Relaxed structures: amorphous Ti51Bi36La13 oxide

A learned potential made each cell by melting and quenching, and DFT then relaxed it at 0 K.

A cell of the glass, with its volume free (Bi13La5O63Ti18), relaxed in r2SCAN+rVV10:
99
Lattice="11.0297 0 0 0 11.0297 0 0 0 11.0297" pbc="T T T"
O 2.6 5.337 0.14
Bi 2.643 1.229 0.33
O 10.258 6.008 0.323
O 5.034 0.817 0.428
Ti 5.718 10.14 0.378
O 7.861 4.485 0.53
Ti 4.034 4.428 0.93
O 5.333 5.806 0.983
Bi 3.561 7.787 0.996
Ti 6.822 6.808 1.175
O 5.874 8.386 1.15
O 8.657 8.669 1.278
O 10.194 2.929 1.527
O 2.887 2.96 1.503
O 5.758 3.21 1.488
O 1.046 0.683 1.64
Bi 0.777 9.47 1.601
La 0.798 4.81 1.715
O 3.026 9.708 1.849
Ti 5.602 1.418 2.129
O 6.43 10.654 2.125
O 9.435 0.289 2.183
O 1.691 7.105 2.214
Ti 8.203 9.996 2.371
La 8.146 3.703 2.785
O 3.276 4.979 2.792
O 7.568 6.273 2.776
Ti 10.811 1.27 3.031
O 4.159 1.189 3.063
O 4.304 7.415 3.167
O 6.92 1.75 3.455
O 1.002 2.908 3.467
O 9.884 4.855 3.83
Ti 2.644 6.72 3.768
Bi 3.099 3.052 3.918
O 8.245 9.163 3.95
Bi 9.343 7.113 3.968
Bi 4.289 9.572 3.966
O 9.759 2.344 4.089
O 0.357 10.99 4.177
O 1.189 5.656 4.407
O 2.358 8.517 4.528
Ti 10.869 3.666 4.903
Bi 5.855 6.258 4.977
Ti 6.804 1.716 5.259
O 7.35 3.443 5.356
O 3.025 0.122 5.454
O 3.463 5.874 5.499
O 8.008 6.653 5.53
O 5.543 8.273 5.45
O 5.731 10.955 5.474
O 8.311 0.625 5.706
O 1.634 3.527 5.834
Bi 1.242 9.883 5.762
O 10.095 8.245 5.956
O 5.144 2.163 6.189
Ti 1.839 5.449 6.191
La 7.52 9.339 6.198
O 10.155 2.769 6.489
O 10.693 5.341 6.468
Ti 4.356 0.434 6.686
Ti 9.388 1.074 7.121
O 6.133 5.754 7.134
O 1.444 7.051 7.135
La 8.475 4.443 7.186
Ti 10.56 7.095 7.259
O 3.59 9.633 7.484
O 0.116 0.556 7.648
O 3.246 1.709 7.896
Bi 4.586 3.486 7.947
Bi 1.184 2.622 7.967
O 2.427 4.711 8.038
O 8.219 2.101 8.073
O 5.774 10.802 8.076
O 8.55 10.677 8.206
O 6.69 8.242 8.303
O 9.209 6.457 8.524
Ti 4.92 9.162 8.545
O 10.882 8.489 8.563
Ti 6.258 6.486 8.778
O 5.892 2.176 9.046
O 4.503 7.05 9.04
Ti 7.154 0.849 9.081
O 6.961 4.664 9.225
Bi 1.168 9.979 9.236
Bi 2.344 6.47 9.266
O 9.788 3.872 9.535
La 8.909 8.781 9.899
O 1.173 2.381 10.243
O 4.365 9.525 10.228
O 4.584 3.788 10.306
Ti 9.021 5.351 10.291
O 7.494 6.849 10.45
O 7.138 10.364 10.377
Ti 6.521 3.391 10.623
O 7.621 1.888 10.729
Bi 10.036 1.943 10.717
O 10.709 10.32 10.699
O 1.653 8.526 10.815

A cell of the glass, with its volume free (Bi13La5O65Ti19), relaxed in r2SCAN+rVV10:
102
Lattice="11.2486 0 0 0 11.2486 0 0 0 11.2486" pbc="T T T"
O 3.003 5.263 0.271
Ti 4.129 2.205 0.365
O 0.524 5.427 0.482
Bi 2.745 9.836 0.611
O 0.049 9.347 0.712
La 4.825 6.94 1.025
O 9.451 0.411 1.13
Bi 9.989 2.691 1.114
O 8.979 4.803 1.214
O 7.689 8.998 1.336
Bi 10.172 6.628 1.433
O 5.497 1.948 1.633
O 3.063 3.073 1.78
Bi 7.35 0.54 1.873
Ti 1.988 4.963 1.887
Ti 10.783 10.611 1.912
O 0.617 0.93 2.15
O 6.758 6.468 2.284
O 3.405 8.546 2.253
O 8.313 2.407 2.456
O 0.925 6.553 2.709
O 0.849 3.823 2.905
O 3.263 5.892 2.859
O 3.332 0.982 3.125
Ti 1.728 2.064 3.093
O 1.137 9.57 3.133
Ti 4.639 2.561 3.238
O 5.312 4.276 3.176
Bi 7.593 4.639 3.174
O 9.686 9.889 3.178
Ti 2.059 8.017 3.437
O 9.209 6.313 3.66
La 7.688 8.135 3.694
O 5.877 1.69 4.316
O 3.282 3.39 4.341
Ti 4.159 5.335 4.531
O 5.167 6.957 4.538
La 11.116 5.57 4.732
O 1.282 1.597 4.793
O 3.07 8.464 4.942
Bi 2.898 10.976 4.946
Bi 10.945 9.688 5.016
O 0.618 7.744 5.068
O 5.048 10.329 5.28
O 9.186 8.651 5.534
O 8.018 3.758 5.574
O 2.519 5.515 5.583
Ti 4.886 8.376 5.713
Ti 5.923 0.71 5.821
Bi 9.424 1.849 5.808
O 5.303 4.624 5.82
O 7.664 0.255 5.879
O 10.979 3.585 6.072
O 3.833 1.262 6.249
Bi 2.27 3.198 6.233
O 6.674 8.442 6.195
Ti 6.618 3.843 6.734
O 1.73 9.934 6.837
O 10.43 0.311 7.11
La 1.919 7.434 7.132
O 6.13 2.091 7.227
O 10.778 5.96 7.195
O 4.213 7.812 7.282
Bi 8.323 9.515 7.268
O 9.125 2.682 7.8
Ti 10.348 4.107 7.788
O 3.863 3.765 8.032
Ti 0.635 10.743 7.96
O 8.42 7.464 8.11
O 10.659 9.156 8.097
O 1.7 1.179 8.176
O 6.913 4.938 8.162
Bi 4.222 1.518 8.399
O 5.371 10.911 8.413
Bi 6.161 7.079 8.536
O 0.598 3.709 8.68
Ti 9.951 6.75 8.704
O 2.481 5.776 8.984
O 9.484 5.093 9.241
O 0.467 7.329 9.396
Ti 1.098 2.204 9.532
Bi 8.811 0.911 9.569
O 6.859 9.213 9.552
Ti 3.731 4.518 9.666
O 1.132 10.213 9.711
O 5.019 5.774 10.005
Ti 10.926 9.109 10.086
O 10.873 1.435 10.213
O 9.317 9.998 10.203
Ti 5.621 10.501 10.163
O 2.589 2.808 10.405
O 5.125 3.238 10.509
La 7.326 4.559 10.483
Ti 1.673 6.385 10.509
O 9.648 7.562 10.589
O 7.099 6.937 10.702
O 8.476 2.587 10.834
O 4.128 0.523 10.874
Ti 8.012 8.573 10.894
O 6.945 0.292 10.976
O 2.439 7.851 11.099
O 4.706 9.2 11.147

A cell of the glass, with its volume free (Bi14La4O65Ti19), relaxed in r2SCAN+rVV10:
102
Lattice="11.2186 0 0 0 11.2186 0 0 0 11.2186" pbc="T T T"
O 4.722 5.225 0.138
Bi 7.908 7.854 0.317
O 10.281 7.854 0.473
La 3.662 9.57 0.493
Bi 6.801 0.523 0.616
O 5.72 7.936 0.58
Ti 2.232 1.835 0.704
O 7.689 5.236 0.771
Ti 0.016 9.313 0.855
Ti 0.42 6.485 0.986
O 2.062 5.553 1.377
O 2.262 0.253 1.746
O 3.77 2.405 1.731
Bi 5.431 3.844 1.653
Ti 9.073 4.521 1.654
O 0.974 2.694 1.825
O 1.135 7.999 1.901
O 5.193 11.007 1.899
Bi 10.366 1.176 1.993
O 7.86 9.243 2.04
O 10.576 5.525 2.071
O 8.904 2.812 2.259
O 3.75 7.895 2.603
O 10.635 9.949 2.553
Ti 2.967 6.29 2.835
O 8.511 0.469 3.221
Bi 3.772 0.907 3.277
Bi 5.675 8.773 3.318
O 4.13 4.981 3.369
O 8.221 4.981 3.392
Ti 8.725 9.954 3.549
O 5.509 2.516 3.873
Bi 0.864 3.532 3.891
O 11.021 1.601 4.017
O 9.125 7.761 4.009
Bi 0.18 8.288 4.011
O 1.824 6.336 4.286
O 2.756 2.695 4.422
La 7.902 2.861 4.49
Ti 7.998 6.433 4.504
O 6.282 7.043 4.469
O 7.325 9.787 4.835
Ti 4.589 3.788 4.975
O 4.494 9.812 4.954
O 10.124 9.958 5.033
O 6.136 4.472 5.526
O 9.756 3.854 5.565
O 1.727 8.589 5.663
O 2.39 0.139 5.81
Bi 6.058 0.032 5.877
Bi 10.783 0.536 5.96
O 8.734 1.233 6.052
O 3.432 5.212 6.078
O 0.941 2.86 6.239
Ti 2.21 6.493 6.217
O 8.183 6.425 6.311
Ti 3.113 9.633 6.294
Ti 2.589 1.907 6.374
O 4.321 2.482 6.411
O 0.396 5.67 6.638
O 3.737 7.75 6.819
Bi 8.899 8.5 6.879
Ti 10.775 3.983 6.96
La 5.752 6.406 6.971
O 4.771 10.491 7.442
O 6.864 8.568 7.569
O 7.15 0.04 7.828
Ti 8.338 1.538 7.886
O 7.301 2.929 7.887
O 2.479 1.479 8.144
O 9.812 10.596 8.071
O 10.173 2.331 8.157
O 1.74 6.811 8.201
O 2.498 9.554 8.193
O 9.791 4.884 8.441
O 10.089 7.669 8.535
Ti 11.106 6.24 8.612
Ti 6.062 9.827 8.716
O 4.248 6.052 8.818
Ti 3.145 7.877 8.751
O 0.915 4.019 8.915
Bi 4.365 1.66 9.338
O 4.902 8.558 9.341
Bi 1.262 11.108 9.292
O 6.774 6.366 9.577
Ti 9.083 10.687 9.699
O 8.472 1.178 9.83
Ti 10.903 3.05 9.753
La 7.757 4.235 9.813
O 7.694 9.511 10.032
Bi 2.632 5.065 10.232
O 5.552 11.022 10.247
O 0.403 6.069 10.431
Ti 5.198 6.754 10.422
O 3.013 0.401 10.486
O 0.611 1.737 10.648
O 3.143 2.94 10.595
O 3.131 7.446 10.584
O 1.404 9.582 10.908
O 9.753 3.774 11.065
O 10.179 10.574 11.116
O 6.158 2.506 11.201

A cell of the glass, with its volume free (Bi13La5O65Ti19), relaxed in r2SCAN+rVV10:
102
Lattice="11.1461 0 0 0 11.1461 0 0 0 11.1461" pbc="T T T"
O 8.121 0.572 0.157
Ti 9.93 10.911 0.191
Bi 8.254 7.837 0.407
Bi 3.619 5.711 0.482
O 7.818 5.678 0.573
O 5.155 7.159 0.566
La 1.278 8.568 0.559
O 5.422 4.129 0.712
O 1.926 1.723 0.782
Ti 8.987 2.398 0.793
Ti 4.988 10.614 0.782
O 5.165 1.278 1.209
O 9.999 3.873 1.253
O 9.957 9.572 1.378
O 3.43 9.967 1.438
O 10.193 1.087 1.464
Bi 0.91 3.953 1.672
O 2.802 7.136 1.96
O 7.795 2.682 2.084
O 6.103 10.042 2.195
O 9.01 7.366 2.446
Bi 1.668 0.412 2.53
O 0.184 5.655 2.79
Bi 7.716 0.365 2.877
La 8.546 5.037 2.924
O 0.695 8.238 2.86
La 4.858 8.173 2.921
O 0.601 2.374 3.246
Bi 4.906 2.614 3.201
O 2.702 4.92 3.325
Ti 10.061 8.575 3.337
Ti 1.596 6.654 3.383
O 3.207 1.205 3.672
O 6.409 6.565 3.856
O 6.149 1.133 4.179
O 8.798 9.889 4.168
O 0.244 10.221 4.335
O 6.707 3.957 4.38
O 3.079 8.103 4.513
O 9.287 1.367 4.676
Ti 10.868 2.587 4.827
O 9.801 4.036 4.767
O 10.029 7.633 4.891
O 3.976 3.328 5.088
Ti 2.766 4.7 5.102
O 1.466 6.264 5.221
Ti 6.28 5.482 5.307
O 5.394 9.008 5.28
Ti 10.177 11.034 5.442
O 4.292 5.901 5.506
O 1.279 3.619 5.646
Bi 1.58 8.891 5.805
Bi 8.198 8.64 5.918
O 0.303 1.135 5.966
O 7.965 5.923 6.043
Bi 6.948 2.23 6.069
La 2.739 1.642 6.172
Ti 4.43 7.621 6.178
O 3.049 10.451 6.266
La 10.572 5.577 6.355
Ti 5.367 10.547 6.415
O 7.156 10.705 6.557
O 5.062 1.227 6.701
O 9.838 9.84 6.82
O 6.001 4.207 6.92
O 5.941 6.996 7.092
O 3.069 7.814 7.363
O 9.423 7.267 7.61
O 10.882 3.37 7.84
O 3.214 3.685 7.771
O 8.353 1.856 7.979
Ti 7.693 6.226 7.97
O 5.013 9.784 8.034
O 1.211 5.598 8.07
Ti 4.876 4.401 8.311
O 8.736 4.781 8.356
Ti 1.421 3.783 8.479
O 0.715 8.387 8.641
O 1.821 1.589 8.76
Ti 9.299 3.036 8.836
Bi 2.984 10.304 8.771
Ti 10.055 8.487 8.861
Ti 2.121 6.947 8.988
O 7.657 7.737 9.182
O 6.32 5.54 9.292
O 3.749 5.84 9.271
O 5.525 3.103 9.375
Bi 7.313 11.116 9.355
Bi 5.385 7.87 9.568
O 9.219 10.078 9.623
O 3.081 8.534 9.986
O 10.245 1.855 10.123
O 4.242 0.29 10.172
O 1.231 3.595 10.24
Ti 0.905 1.546 10.307
O 8.108 3.206 10.425
O 10.139 7.673 10.502
O 1.613 6.517 10.672
O 6.154 9.685 10.682
O 0.623 10.824 10.711
Bi 4.05 2.334 10.825
Ti 6.81 4.498 10.761

A cell of the glass, with its volume free (Bi13La5O63Ti18), relaxed in r2SCAN+rVV10:
99
Lattice="11.0855 0 0 0 11.0855 0 0 0 11.0855" pbc="T T T"
O 10.772 3.447 0.114
La 10.189 5.671 0.144
O 7.729 8.74 0.277
Ti 1.064 2.515 0.641
O 2.844 3.266 0.705
O 5.5 3.524 0.679
O 0.209 0.902 0.815
O 6.405 6.057 0.883
O 5.201 8.356 0.867
Ti 9.349 9.413 1.003
Bi 6.38 10.294 1.038
O 2.704 10.674 1.031
Bi 3.051 8.631 1.163
Bi 4.341 1.838 1.328
O 10.12 7.752 1.347
Ti 7.031 4.226 1.368
O 8.451 11.064 1.452
O 7.743 2.506 1.852
O 0.714 6.027 2.109
O 8.857 5.043 2.253
O 1.119 3.067 2.557
Bi 2.65 4.69 2.664
Bi 5.732 7.021 2.943
Ti 0.068 7.454 2.922
O 10.068 9.726 2.94
Bi 0.681 0.011 2.986
O 1.476 8.782 2.984
O 3.961 2.937 3.113
O 5.661 0.711 3.167
O 6.508 4.726 3.193
O 6.841 9.298 3.152
O 4.152 9.04 3.309
Bi 8.322 1.215 3.439
O 10.358 1.721 3.484
Ti 8.415 5.061 3.923
O 3.931 6.267 4.01
O 9.701 6.888 4.055
Ti 5.343 10.268 4.094
Ti 0.353 3.221 4.353
Bi 5.654 2.95 4.506
O 8.116 3.25 4.547
O 1.883 4.238 4.679
O 7.246 6.588 4.752
O 1.075 7.021 4.781
La 8.559 8.955 4.902
O 10.17 4.549 4.951
Bi 2.506 8.91 4.965
O 0.942 10.415 5.193
O 3.822 10.829 5.181
O 6.356 9.973 5.609
Ti 10.802 6.317 5.684
O 0.331 2.166 5.834
O 5.29 4.632 6.028
O 9.446 11.067 5.958
O 4.036 2.233 6.08
Bi 3.304 5.692 6.053
Ti 6.63 6.363 6.483
O 10.054 7.679 6.598
Ti 11.065 0.162 6.661
O 6.642 2.32 6.833
La 9.035 2.854 6.792
Ti 3.76 0.598 6.878
O 5.007 7.163 6.943
O 7.463 8.021 7.005
O 7.702 5.073 7.14
O 0.651 5.44 7.083
Ti 6.218 9.369 7.43
O 2.08 0.754 7.513
Ti 5.114 3.239 7.461
O 4.318 9.797 7.553
O 2.52 7.331 7.871
O 0.13 9.857 7.909
O 3.419 4.052 8.02
O 7.281 10.722 8.007
Bi 1.252 2.822 8.09
O 10.619 1.395 8.173
O 4.791 1.422 8.369
Bi 9.504 8.695 8.543
Ti 1.095 6.403 8.585
Ti 6.657 1.205 8.705
Ti 3.984 8.214 8.721
O 9.625 4.517 8.773
O 8.043 2.444 8.901
O 5.893 4.06 8.941
Ti 7.899 4.675 9.104
O 5.89 8.691 9.2
O 10.831 7.298 9.46
O 7.696 6.482 9.647
O 4.624 6.733 9.841
O 1.593 5.324 9.882
O 2.937 9 9.935
La 1.266 10.777 9.897
O 1.741 1.94 9.99
Bi 3.971 4.641 10.092
O 6.734 0.81 10.453
Ti 6.332 7.353 10.588
O 10.154 9.932 10.583
O 8.15 4.2 10.945
La 9.004 1.812 10.953

A cell of the glass, with its volume free (Bi13La5O65Ti19), relaxed in r2SCAN+rVV10:
102
Lattice="11.2404 0 0 0 11.2404 0 0 0 11.2404" pbc="T T T"
O 3.115 4.318 0.001
O 7.732 2.728 0.055
O 0.374 4.797 0.429
O 0.915 8.605 0.548
Bi 4.676 9.838 0.569
Bi 0.771 0.388 0.8
O 5.371 5.713 0.891
Ti 8.729 10.236 0.925
O 1.654 2.509 1.44
Bi 7.206 6.563 1.6
O 7.176 11.058 1.592
O 10.073 11.208 1.614
O 4.359 1.994 2.012
O 10.822 6.913 2.123
O 8.148 4.692 2.207
Ti 1.527 8.086 2.204
O 5.649 8.781 2.229
O 8.361 8.903 2.201
Bi 6.699 1.887 2.333
Bi 3.942 4.9 2.274
O 2.115 6.243 2.351
Bi 0.357 4.925 2.572
O 3.127 8.822 2.577
Ti 2.83 1.883 3.034
O 1.763 0.42 3.062
Ti 7.005 9.866 3.331
O 0.599 8.97 3.596
O 4.696 6.349 3.747
Ti 4.59 8.182 3.717
O 6.064 0.269 3.812
O 2.136 3.512 3.818
O 6.027 3.799 3.941
Ti 8.046 4.311 3.926
Bi 9.941 8.063 3.853
O 8.266 2.385 3.999
Bi 10.498 2.16 4.445
O 9.844 4.644 4.402
O 6.228 8.644 4.543
O 8.414 10.059 4.458
O 3.553 1.498 4.734
O 7.327 5.812 4.8
O 3.635 8.909 5.188
La 1.882 10.673 5.24
O 10.458 0.212 5.321
Ti 5.563 5.076 5.276
O 10.908 6.712 5.432
Bi 5.649 1.414 5.591
Ti 2.357 3.178 5.701
O 1.146 1.773 5.755
O 4.009 4.2 5.769
Ti 9.078 10.662 6.144
Ti 10.38 4.974 6.275
O 5.21 6.696 6.293
O 9.657 8.834 6.318
O 10.114 3.053 6.354
O 1.182 4.418 6.482
O 7.432 0.218 6.586
La 7.536 7.48 6.557
Ti 4.397 8.217 6.768
O 1.338 8.769 6.793
O 6.219 4.214 6.914
O 4.615 0.102 6.978
Ti 11.123 7.848 6.999
O 8.877 5.443 7.134
O 5.886 9.059 7.3
O 3.091 2.544 7.379
O 1.957 0.061 7.808
Ti 4.592 3.765 7.763
O 11.194 6.119 7.83
O 9.834 11.123 7.863
La 0.127 1.737 8.03
O 3.326 5.122 8.175
Ti 1.485 5.196 8.329
O 3.566 7.897 8.291
Ti 3.472 0.876 8.408
Bi 6.352 10.803 8.41
O 5.169 2.048 8.637
O 8.174 9.144 8.574
O 6.902 6.792 8.725
O 10.882 8.465 8.88
O 9.181 2.626 9.007
La 7.673 4.536 9.055
O 0.862 3.768 9.213
La 1.972 9.26 9.318
Ti 9.864 10.03 9.349
O 5.349 4.366 9.465
O 4.078 10.79 9.571
O 1.696 6.525 9.741
Ti 7.614 7.972 9.918
Bi 3.989 6.406 10.025
O 0.156 10.834 9.972
O 2.697 1.92 10.053
O 8.672 0.052 10.435
Ti 9.114 1.876 10.599
Bi 4.634 2.702 10.762
O 6.341 8.891 10.759
O 8.195 6.378 10.921
Bi 10.935 6.996 10.89
O 9.257 8.863 10.913
O 10.996 2.059 11.016
Ti 1.43 3.386 11.052
O 3.488 8.343 11.06
